Relaxed structures from a DFT study of an O vacancy near the interface of SiO2 on Si(001)

They can include metastable forms and reference structures, such as a clean host or a free molecule. Learned potentials proposed many of the starting structures, and made any amorphous part.

A reaction's end (H8O85Si166), relaxed in r2SCAN:
259
Lattice="12.1738 0 0 0 12.1738 0 -0.3008 0.1299 29.8115" pbc="T T T"
O 0.97 8.327 0.002
O 5.97 6.076 0.094
Si 9.366 11.249 0.111
O 3.812 1.39 0.207
Si 2.464 8.954 0.403
Si 2.263 0.923 0.537
O 10.421 10.088 0.483
Si 4.48 5.556 0.629
Si 11.734 7.677 0.638
Si 7.119 10.57 0.625
Si 5.293 1.922 0.689
Si 11.91 3.914 0.73
Si 7.46 6.625 0.66
Si 9.561 3.287 0.89
O 9.882 0.307 1.01
Si 2.323 10.985 1.684
Si 3.52 7.343 1.822
Si 6.114 0.082 1.921
Si 1.116 2.437 1.944
Si 7.204 8.593 1.929
Si 10.91 9.432 1.929
Si 8.414 4.973 2.027
Si 12.105 5.87 1.989
Si 4.823 3.74 2.061
Si 9.662 1.398 2.216
Si 4.174 11.565 3.147
Si 5.326 8.015 3.24
Si 0.514 10.423 3.169
Si 2.92 3.146 3.31
Si 1.767 6.647 3.263
Si 9.038 9.097 3.333
Si 7.804 0.694 3.432
Si 11.581 1.788 3.447
Si 6.643 4.292 3.405
Si 10.245 5.56 3.386
Si 1.123 8.556 4.549
Si 3.542 1.227 4.561
Si 5.992 6.185 4.642
Si 4.748 9.809 4.631
Si 10.873 3.684 4.694
Si 2.365 4.921 4.722
Si 8.437 10.967 4.672
Si 12.119 12.118 4.727
Si 7.201 2.489 4.785
Si 9.649 7.348 4.764
Si 1.775 0.619 6.02
Si 5.327 1.843 6.021
Si 0.518 4.313 6.048
Si 4.2 5.537 6.04
Si 11.517 7.98 6.025
Si 2.926 9.165 5.98
Si 6.588 10.377 6.016
Si 9.059 3.079 6.079
Si 7.796 6.742 6.064
Si 10.252 11.567 6.053
Si 9.654 1.24 7.408
Si 1.137 2.463 7.373
Si 4.772 3.686 7.384
Si 8.423 4.907 7.417
Si 12.095 6.142 7.395
Si 3.561 7.359 7.383
Si 7.198 8.568 7.415
Si 10.872 9.767 7.425
Si 2.35 10.978 7.387
Si 5.974 12.204 7.383
Si 7.801 0.653 8.747
Si 11.484 1.868 8.747
Si 2.952 3.091 8.744
Si 6.594 4.277 8.764
Si 10.262 5.528 8.753
Si 1.745 6.732 8.755
Si 5.381 7.946 8.773
Si 9.033 9.159 8.78
Si 0.523 10.409 8.766
Si 4.161 11.589 8.757
Si -0.082 0.072 10.128
Si 3.556 1.267 10.106
Si 7.205 2.469 10.14
Si 10.884 3.699 10.115
Si 2.358 4.903 10.123
Si 5.978 6.096 10.136
Si 9.625 7.313 10.136
Si 1.116 8.559 10.095
Si 4.775 9.777 10.119
Si 8.423 11.015 10.111
Si 2.939 9.15 11.447
Si 1.738 0.697 11.493
Si 5.362 1.869 11.496
Si 9.047 3.104 11.475
Si 0.552 4.278 11.489
Si 4.161 5.498 11.525
Si 7.804 6.686 11.512
Si 11.467 7.934 11.454
Si 6.594 10.411 11.469
Si 10.248 11.65 11.466
Si -0.054 6.11 12.81
Si 3.533 7.352 12.847
Si 7.172 8.559 12.787
Si 10.819 9.778 12.757
Si 2.338 10.994 12.755
Si 5.993 0.058 12.855
Si 9.678 1.317 12.852
Si 1.163 2.498 12.94
Si 4.748 3.664 12.912
Si 8.421 4.862 12.919
Si 0.494 10.373 14.048
Si 8.978 9.204 14.11
Si 4.127 11.577 14.149
Si 7.839 0.742 14.19
Si 10.334 5.502 14.18
Si 1.731 6.713 14.229
Si 5.363 7.989 14.174
Si 11.479 1.92 14.28
Si 6.558 4.235 14.296
Si 2.974 3.076 14.39
Si 9.69 7.39 15.401
Si 5.962 6.177 15.509
Si 1.088 8.596 15.465
Si 8.392 11.051 15.468
Si -0.121 12.134 15.45
Si 4.769 9.796 15.56
Si 3.568 1.12 15.657
Si 10.926 3.766 15.697
Si 2.384 4.99 15.73
Si 7.144 2.397 15.754
Si 7.932 6.601 16.672
Si 1.761 0.093 16.821
Si 11.321 8.373 16.762
Si 2.827 9.355 16.823
Si 6.447 10.932 16.78
Si 10.313 11.318 16.787
Si 8.87 3.567 16.9
Si 5.541 1.045 16.998
Si 4.288 5.591 17.04
Si 0.57 4.475 17.16
O 8.258 5.072 17.158
O 10.777 9.818 17.296
O 2.318 10.816 17.345
H 4.752 4.347 17.725
O 7.851 7.646 17.924
H 10.079 12.163 17.986
O 11.653 7.548 18.12
O 1.214 0.749 18.206
O 1.081 3.334 18.232
O 3.047 8.405 18.156
O 6.897 10.183 18.186
O 9.196 3.082 18.435
Si 11.828 6.048 18.686
Si 4.148 7.314 18.669
Si 7.028 8.699 18.824
O 10.344 5.452 18.968
O 5.53 8.113 18.959
Si 1.586 2.056 19.066
Si 4.635 1.302 19.203
O 3.201 2.095 19.231
Si 9.667 4.124 19.595
O 4.396 11.974 19.815
O 0.451 6.17 20.089
O 5.622 2.13 20.19
O 3.739 6.75 20.163
O 7.813 8.83 20.225
O 0.796 1.915 20.472
O 10.795 3.394 20.46
O 8.419 4.614 20.465
H 2.065 4.433 20.572
H 2.173 10.992 20.568
H 2.67 4.015 20.652
O 6.092 5.733 20.778
H 2.409 7.876 21.001
O 10.588 0.864 21.147
O 8.009 1.487 21.073
O 8.712 11.155 21.138
Si 3.494 11.377 21.052
Si 11.546 2.177 21.185
Si 4.745 6.377 21.405
Si 6.554 2.031 21.508
Si 7.271 4.922 21.53
Si 0.527 6.874 21.549
Si 8.13 9.705 21.548
O 1.662 8.018 21.594
Si 9.105 0.45 21.657
O 4.23 10.097 21.714
O 11.305 7.576 21.962
O 6.709 3.521 22.122
O 3.361 0.359 22.184
O 5.12 7.713 22.215
O 4.07 5.272 22.361
O 6.753 9.837 22.372
O 9.23 9.02 22.488
O 5.877 1.066 22.63
O 0.809 5.664 22.592
Si 5.264 9.269 22.621
O 11.781 2.649 22.714
O 7.766 5.836 22.773
O 3.922 2.689 23.149
Si 4.349 1.135 23.195
O 9.951 4.545 23.185
Si 10.425 8.193 23.16
O 9.017 0.557 23.273
Si 3.905 4.23 23.587
Si 11.007 3.512 23.843
Si 8.958 5.638 23.851
Si 1.096 5.311 24.133
O 9.768 7.013 24.067
O 11.332 9.099 24.162
O 4.983 9.422 24.217
O 2.469 4.494 24.267
O 11.302 0.231 24.437
Si 9.859 0.94 24.59
O 4.254 0.452 24.667
O -0.085 4.349 24.704
O 5.059 4.483 24.702
O 10.125 2.523 24.765
O 1.709 11.986 24.936
O 1.178 6.673 24.984
O 4.809 7.032 25.14
O 8.399 5.117 25.266
Si 5.439 8.486 25.464
O 7.066 8.47 25.599
Si 0.23 12.139 25.576
Si 3.095 12.264 25.742
Si 11.195 9.345 25.77
O 9.085 0.448 25.898
Si 4.954 5.6 25.87
O 9.599 9.406 26.02
O -0.232 10.718 26.244
Si 1.128 7.359 26.444
O 2.267 8.509 26.5
O 0.32 1.288 26.552
O 11.867 8.108 26.591
Si 8.097 9.252 26.585
O 2.914 1.376 26.722
Si 7.759 5.064 26.742
O 3.322 10.988 26.703
O 3.682 5.228 26.772
O 6.289 5.733 26.761
O 7.481 10.739 26.788
O 4.824 8.952 26.894
O 7.469 3.537 27.172
Si 8.29 12.085 27.174
Si 3.327 9.469 27.25
Si 1.558 1.906 27.446
O 1.749 3.528 27.608
O 1.376 6.184 27.553
O 7.275 1.02 27.751
Si 2.47 4.989 27.802
O 8.741 5.86 27.763
O 8.214 8.471 27.994
Si 7.287 2.503 28.393
O 9.33 11.717 28.357
Si 8.748 7.149 28.781
O 3.014 9.393 28.839
O 1.27 1.194 28.876
H -0.161 4.288 29.134
O 5.891 2.602 29.227
H 6.035 10.483 29.19
O 8.558 2.789 29.345
O 3.141 5.159 29.272
O 10.274 7.413 29.327

A reaction's end (H8O85Si166), relaxed in r2SCAN:
259
Lattice="12.1738 0 0 0 12.1738 0 -0.3008 0.1299 29.8115" pbc="T T T"
O 0.97 8.324 0.007
O 5.968 6.077 0.094
Si 9.364 11.256 0.097
O 3.815 1.389 0.209
Si 2.465 8.95 0.404
Si 2.264 0.923 0.537
O 10.418 10.095 0.479
Si 4.478 5.558 0.629
Si 11.732 7.681 0.642
Si 7.117 10.571 0.618
Si 5.298 1.919 0.687
Si 11.908 3.915 0.735
Si 7.458 6.623 0.661
Si 9.56 3.288 0.893
O 9.87 0.313 1.003
Si 2.321 10.983 1.683
Si 3.517 7.341 1.829
Si 6.113 0.079 1.923
Si 1.113 2.434 1.947
Si 7.2 8.593 1.927
Si 10.904 9.438 1.926
Si 8.408 4.971 2.031
Si 12.098 5.871 1.994
Si 4.821 3.737 2.057
Si 9.656 1.396 2.217
Si 5.323 8.013 3.245
Si 0.509 10.421 3.169
Si 4.171 11.561 3.15
Si 2.918 3.141 3.311
Si 1.762 6.644 3.267
Si 9.033 9.096 3.333
Si 7.799 0.69 3.438
Si 11.575 1.784 3.45
Si 6.635 4.288 3.409
Si 10.237 5.558 3.392
Si 3.536 1.221 4.566
Si 5.982 6.18 4.649
Si 1.114 8.552 4.551
Si 4.742 9.805 4.637
Si 10.862 3.678 4.698
Si 2.358 4.915 4.726
Si 8.428 10.961 4.678
Si 12.111 12.113 4.73
Si 7.191 2.483 4.792
Si 9.638 7.346 4.768
Si 1.766 0.612 6.024
Si 5.318 1.835 6.03
Si 0.509 4.306 6.049
Si 4.19 5.528 6.049
Si 11.508 7.975 6.029
Si 2.917 9.158 5.983
Si 6.58 10.37 6.027
Si 9.048 3.075 6.088
Si 7.785 6.738 6.073
Si 10.243 11.561 6.058
Si 9.643 1.231 7.414
Si 1.122 2.455 7.375
Si 4.758 3.675 7.395
Si 8.409 4.904 7.429
Si 12.085 6.135 7.397
Si 3.548 7.352 7.39
Si 7.183 8.559 7.428
Si 10.86 9.76 7.431
Si 2.338 10.968 7.392
Si 5.963 12.196 7.397
Si 7.793 0.647 8.759
Si 11.473 1.857 8.754
Si 2.931 3.078 8.751
Si 6.577 4.271 8.779
Si 10.256 5.524 8.759
Si 1.732 6.726 8.761
Si 5.362 7.936 8.789
Si 9.022 9.15 8.788
Si 0.51 10.4 8.774
Si 4.145 11.573 8.768
Si -0.097 0.059 10.139
Si 3.527 1.248 10.112
Si 10.871 3.689 10.118
Si 2.342 4.896 10.128
Si 9.621 7.306 10.147
Si 1.098 8.55 10.106
Si 4.749 9.761 10.14
Si 8.408 11.004 10.12
Si 7.194 2.464 10.155
Si 5.953 6.085 10.158
Si 1.718 0.668 11.518
Si 5.335 1.857 11.486
Si 9.043 3.105 11.491
Si 0.537 4.268 11.489
Si 7.798 6.67 11.512
Si 11.457 7.935 11.479
Si 2.909 9.133 11.476
Si 6.577 10.399 11.474
Si 10.234 11.635 11.476
Si 4.128 5.485 11.552
Si -0.073 6.092 12.819
Si 7.169 8.54 12.779
Si 10.81 9.781 12.793
Si 2.299 10.962 12.803
Si 5.948 12.223 12.844
Si 9.666 1.305 12.855
Si 1.161 2.495 12.936
Si 4.731 3.637 12.92
Si 8.417 4.865 12.944
Si 3.48 7.331 12.887
Si 5.36 7.952 14.146
Si 8.956 9.205 14.123
Si 0.461 10.357 14.138
Si 7.788 0.757 14.154
Si 10.324 5.537 14.217
Si 4.108 11.542 14.17
Si 11.48 1.921 14.265
Si 6.544 4.215 14.297
Si 1.667 6.675 14.289
Si 2.972 3.029 14.409
Si 8.322 11.077 15.418
Si 5.938 6.153 15.495
Si 9.675 7.427 15.465
Si 4.774 9.731 15.536
Si -0.106 12.187 15.508
Si 0.97 8.529 15.563
Si 3.534 1.063 15.699
Si 10.887 3.751 15.677
Si 7.118 2.38 15.76
Si 2.382 4.934 15.762
Si 7.896 6.591 16.666
Si 10.204 11.511 16.717
Si 2.835 9.199 16.759
Si 6.414 10.909 16.779
Si 8.848 3.555 16.894
Si 11.168 8.542 16.928
Si 1.78 12.146 16.925
Si 5.523 1.023 17.006
Si 0.65 4.023 17.091
O 8.231 5.059 17.138
Si 4.303 5.534 17.053
O 2.369 10.667 17.232
O 10.652 10.038 17.268
H 0.269 6.258 17.452
O 1.207 2.557 17.594
H 4.799 4.282 17.7
H 9.918 0.233 17.872
O 7.806 7.604 17.941
O 3.036 8.294 18.124
O 6.891 10.159 18.173
O 9.221 3.136 18.437
O 1.431 0.301 18.503
H 0.42 4.504 18.469
O 11.224 7.98 18.468
Si 11.704 6.461 18.73
Si 4.159 7.255 18.68
O 10.398 5.518 18.844
Si 7.01 8.683 18.832
Si 1.637 1.818 18.982
O 5.506 8.11 18.986
Si 4.647 1.311 19.217
O 3.209 2.109 19.264
Si 9.689 4.239 19.54
O 4.412 11.983 19.831
O 0.447 6.375 20.051
O 5.63 2.151 20.196
O 3.724 6.718 20.174
O 7.819 8.831 20.218
O 0.748 2.092 20.297
O 8.449 4.774 20.398
O 10.769 3.527 20.472
H 2.195 10.981 20.61
O 6.094 5.751 20.774
O 10.596 0.935 21.049
O 8.013 1.47 21.035
Si 11.53 2.269 21.101
H 2.451 8.001 21.057
O 8.76 11.152 21.119
Si 3.521 11.373 21.069
Si 4.739 6.367 21.41
Si 6.583 2.052 21.497
Si 7.308 4.974 21.5
Si 8.153 9.71 21.535
Si 9.142 0.465 21.607
Si 0.576 6.955 21.562
O 1.712 8.095 21.667
O 4.258 10.088 21.713
O 11.347 7.611 22.006
O 6.798 3.546 22.075
O 3.402 0.354 22.204
O 5.113 7.701 22.229
O 4.063 5.235 22.332
O 6.774 9.835 22.362
O 0.878 5.69 22.535
O 9.242 9.021 22.485
O 5.91 1.113 22.645
O 11.799 2.674 22.646
Si 5.288 9.259 22.622
O 7.785 5.872 22.763
O 9.084 0.574 23.223
Si 4.381 1.141 23.213
O 3.919 2.683 23.183
O 9.954 4.559 23.163
Si 10.437 8.215 23.183
Si 3.913 4.231 23.589
Si 11.028 3.526 23.791
Si 8.971 5.653 23.844
Si 1.119 5.341 24.092
O 9.786 7.024 24.079
O 11.328 9.135 24.182
O 5.014 9.427 24.218
O 2.487 4.527 24.274
O 11.341 0.231 24.425
Si 9.899 0.945 24.56
O -0.065 4.373 24.641
O 4.29 0.45 24.684
O 10.171 2.528 24.727
O 5.081 4.5 24.686
O 1.17 6.704 24.946
O 1.74 11.984 24.946
O 4.813 7.043 25.14
O 8.412 5.118 25.255
Si 5.456 8.49 25.469
O 7.084 8.471 25.609
Si 0.257 12.145 25.578
Si 11.207 9.365 25.792
Si 3.124 12.267 25.754
O 9.108 0.453 25.862
Si 4.971 5.609 25.863
O 9.614 9.411 26.055
O -0.217 10.737 26.262
Si 1.146 7.37 26.419
O 0.342 1.3 26.544
O 2.29 8.515 26.48
O 11.89 8.122 26.595
Si 8.105 9.262 26.598
O 2.936 1.381 26.729
Si 7.774 5.08 26.734
O 6.307 5.753 26.748
O 3.345 10.994 26.721
O 3.71 5.217 26.773
O 7.494 10.755 26.773
O 4.842 8.956 26.899
Si 8.312 12.101 27.148
O 7.477 3.559 27.176
Si 3.342 9.468 27.252
Si 1.577 1.912 27.446
O 1.397 6.185 27.514
O 1.763 3.533 27.605
O 7.298 1.039 27.718
O 8.753 5.884 27.749
Si 2.485 4.994 27.79
O 8.204 8.489 28.014
O 9.339 11.731 28.343
Si 7.296 2.511 28.386
Si 8.747 7.159 28.784
O 3.015 9.377 28.838
O 1.277 1.2 28.874
H -0.161 4.291 29.139
O 5.899 2.59 29.222
H 6.027 10.485 29.188
O 8.563 2.793 29.343
O 3.139 5.175 29.266
O 10.273 7.421 29.329

A reaction's end (H8O85Si166), relaxed in r2SCAN:
259
Lattice="12.1738 0 0 0 12.1738 0 -0.3008 0.1299 29.8115" pbc="T T T"
O 0.968 8.325 0.001
O 5.966 6.078 0.092
Si 9.366 11.248 0.114
O 3.811 1.391 0.206
Si 2.462 8.952 0.4
Si 2.262 0.921 0.536
O 10.422 10.087 0.486
Si 4.477 5.557 0.629
Si 11.733 7.676 0.641
Si 7.118 10.571 0.628
Si 5.291 1.922 0.691
Si 11.909 3.915 0.729
Si 7.456 6.626 0.659
Si 9.56 3.287 0.889
O 9.882 0.308 1.01
Si 2.323 10.984 1.682
Si 3.519 7.345 1.822
Si 6.114 0.083 1.923
Si 1.116 2.438 1.942
Si 7.204 8.593 1.93
Si 10.911 9.432 1.932
Si 8.413 4.974 2.026
Si 12.105 5.869 1.991
Si 4.822 3.741 2.06
Si 9.663 1.399 2.216
Si 4.173 11.566 3.148
Si 5.325 8.017 3.241
Si 0.515 10.424 3.17
Si 2.919 3.148 3.309
Si 1.766 6.649 3.264
Si 9.038 9.099 3.335
Si 7.804 0.696 3.433
Si 11.582 1.791 3.447
Si 6.642 4.294 3.404
Si 10.244 5.562 3.387
Si 3.542 1.229 4.561
Si 5.992 6.188 4.642
Si 1.123 8.558 4.55
Si 4.749 9.811 4.633
Si 10.874 3.686 4.694
Si 2.366 4.924 4.723
Si 8.437 10.97 4.673
Si 12.12 12.12 4.727
Si 7.201 2.492 4.785
Si 9.649 7.35 4.765
Si 1.776 0.622 6.02
Si 5.327 1.847 6.021
Si 0.519 4.317 6.048
Si 4.2 5.54 6.041
Si 11.518 7.983 6.026
Si 2.927 9.168 5.981
Si 6.589 10.38 6.017
Si 9.059 3.083 6.079
Si 7.797 6.746 6.065
Si 10.253 11.571 6.053
Si 5.975 0.035 7.384
Si 9.655 1.243 7.408
Si 1.139 2.467 7.373
Si 4.773 3.69 7.385
Si 8.424 4.911 7.418
Si 12.096 6.145 7.396
Si 3.562 7.363 7.385
Si 7.199 8.572 7.416
Si 10.873 9.771 7.426
Si 2.351 10.982 7.388
Si 7.802 0.659 8.747
Si 11.486 1.873 8.747
Si 2.953 3.096 8.745
Si 6.595 4.282 8.765
Si 10.264 5.533 8.753
Si 1.747 6.736 8.756
Si 5.382 7.951 8.775
Si 9.034 9.165 8.781
Si 0.524 10.414 8.767
Si 4.162 11.594 8.758
Si -0.081 0.077 10.129
Si 3.558 1.272 10.107
Si 7.207 2.474 10.141
Si 10.886 3.704 10.115
Si 2.36 4.908 10.125
Si 5.981 6.102 10.138
Si 9.626 7.318 10.136
Si 1.117 8.564 10.096
Si 4.777 9.783 10.121
Si 8.425 11.022 10.112
Si 2.941 9.156 11.448
Si 1.739 0.703 11.493
Si 5.364 1.874 11.497
Si 9.05 3.11 11.476
Si 0.552 4.285 11.49
Si 4.164 5.503 11.527
Si 7.807 6.692 11.514
Si 11.468 7.941 11.454
Si 6.597 10.419 11.47
Si 10.249 11.659 11.468
Si -0.053 6.118 12.811
Si 3.536 7.358 12.85
Si 7.174 8.567 12.787
Si 10.819 9.786 12.756
Si 2.34 11 12.754
Si 5.996 0.066 12.859
Si 9.681 1.326 12.857
Si 1.164 2.505 12.94
Si 4.752 3.669 12.914
Si 8.427 4.868 12.92
Si 0.494 10.381 14.045
Si 8.979 9.214 14.111
Si 4.129 11.582 14.15
Si 7.843 0.752 14.196
Si 10.336 5.513 14.184
Si 1.731 6.719 14.231
Si 5.367 7.996 14.174
Si 11.482 1.933 14.285
Si 6.565 4.239 14.295
Si 2.975 3.083 14.389
Si 9.689 7.401 15.405
Si -0.119 12.143 15.447
Si 5.966 6.179 15.502
Si 1.087 8.605 15.463
Si 8.392 11.059 15.472
Si 4.768 9.801 15.561
Si 3.57 1.128 15.655
Si 10.935 3.782 15.706
Si 2.389 4.996 15.73
Si 7.154 2.411 15.764
Si 7.929 6.612 16.673
Si 1.763 0.1 16.818
Si 11.324 8.385 16.763
Si 2.825 9.361 16.824
Si 6.444 10.939 16.783
Si 10.315 11.329 16.786
Si 8.883 3.585 16.913
Si 5.543 1.055 16.995
Si 4.292 5.605 17.03
Si 0.581 4.492 17.174
O 8.277 5.092 17.175
O 10.781 9.831 17.297
O 2.319 10.824 17.344
H 4.752 4.357 17.712
O 7.825 7.657 17.921
H 10.082 12.176 17.984
O 11.655 7.565 18.124
O 3.032 8.404 18.148
O 1.211 0.76 18.199
O 6.883 10.193 18.193
O 1.076 3.347 18.25
O 9.223 3.108 18.446
Si 11.863 6.078 18.708
Si 4.127 7.312 18.673
Si 7.002 8.705 18.827
O 10.389 5.471 19.024
O 5.503 8.129 18.97
Si 1.583 2.06 19.069
Si 4.636 1.311 19.198
O 3.199 2.096 19.233
Si 9.686 4.141 19.618
O 4.402 11.98 19.811
O 0.517 6.246 20.094
O 3.744 6.66 20.117
O 5.623 2.138 20.188
O 7.801 8.829 20.223
O 0.793 1.902 20.476
O 10.797 3.392 20.489
O 8.43 4.628 20.478
H 2.053 4.41 20.617
H 2.173 11.001 20.562
H 2.64 3.969 20.709
O 6.096 5.735 20.797
Si 3.496 11.392 21.044
O 8.005 1.474 21.068
O 8.717 11.144 21.149
O 10.588 0.855 21.157
Si 11.549 2.167 21.197
Si 4.72 6.372 21.383
Si 6.555 2.032 21.505
Si 7.273 4.926 21.539
Si 8.119 9.697 21.548
Si 0.548 6.873 21.581
Si 9.102 0.444 21.661
O 1.75 7.953 21.704
O 4.209 10.122 21.742
O 11.315 7.588 21.957
O 6.722 3.516 22.125
O 3.347 0.38 22.168
O 5.097 7.718 22.184
H 1.61 8.685 22.309
O 4.067 5.274 22.369
O 6.741 9.834 22.37
O 9.215 9.001 22.491
O 5.87 1.065 22.623
O 0.776 5.627 22.592
Si 5.251 9.261 22.611
O 11.789 2.628 22.73
O 7.774 5.829 22.79
Si 4.342 1.139 23.186
O 3.919 2.692 23.153
O 9.962 4.532 23.194
Si 10.418 8.183 23.157
O 9.009 0.557 23.276
Si 3.907 4.233 23.589
Si 11.013 3.497 23.854
Si 8.969 5.625 23.859
Si 1.091 5.295 24.136
O 9.786 7 24.07
O 11.341 9.095 24.149
O 4.97 9.404 24.211
O 2.472 4.496 24.276
O 11.293 0.218 24.437
Si 9.852 0.932 24.593
O 4.244 0.441 24.653
O -0.08 4.331 24.722
O 5.063 4.473 24.706
O 10.126 2.513 24.776
O 1.701 11.973 24.928
O 1.168 6.676 24.962
O 4.807 7.02 25.14
O 8.418 5.108 25.279
Si 5.434 8.475 25.459
O 7.062 8.466 25.591
Si 0.224 12.132 25.576
Si 3.09 12.257 25.732
Si 11.191 9.339 25.762
O 9.08 0.439 25.9
Si 4.962 5.59 25.872
O 9.594 9.398 25.999
O -0.233 10.708 26.241
Si 1.126 7.352 26.431
O 0.318 1.28 26.55
O 2.262 8.505 26.482
O 11.863 8.099 26.579
Si 8.095 9.244 26.577
O 2.91 1.368 26.711
Si 7.766 5.055 26.748
O 3.318 10.98 26.692
O 3.694 5.218 26.781
O 6.299 5.731 26.758
O 7.48 10.73 26.789
O 4.82 8.943 26.888
O 7.468 3.528 27.172
Si 3.323 9.462 27.242
Si 8.287 12.077 27.178
Si 1.559 1.899 27.443
O 1.378 6.173 27.532
O 1.752 3.52 27.606
O 7.272 1.012 27.755
Si 2.473 4.982 27.799
O 8.744 5.846 27.776
O 8.221 8.459 27.981
Si 7.286 2.497 28.395
O 9.33 11.711 28.358
Si 8.749 7.144 28.783
O 3.005 9.384 28.829
O 1.272 1.188 28.873
H -0.162 4.293 29.133
O 5.889 2.6 29.227
H 6.037 10.483 29.191
O 8.557 2.785 29.346
O 3.132 5.163 29.273
O 10.273 7.412 29.33
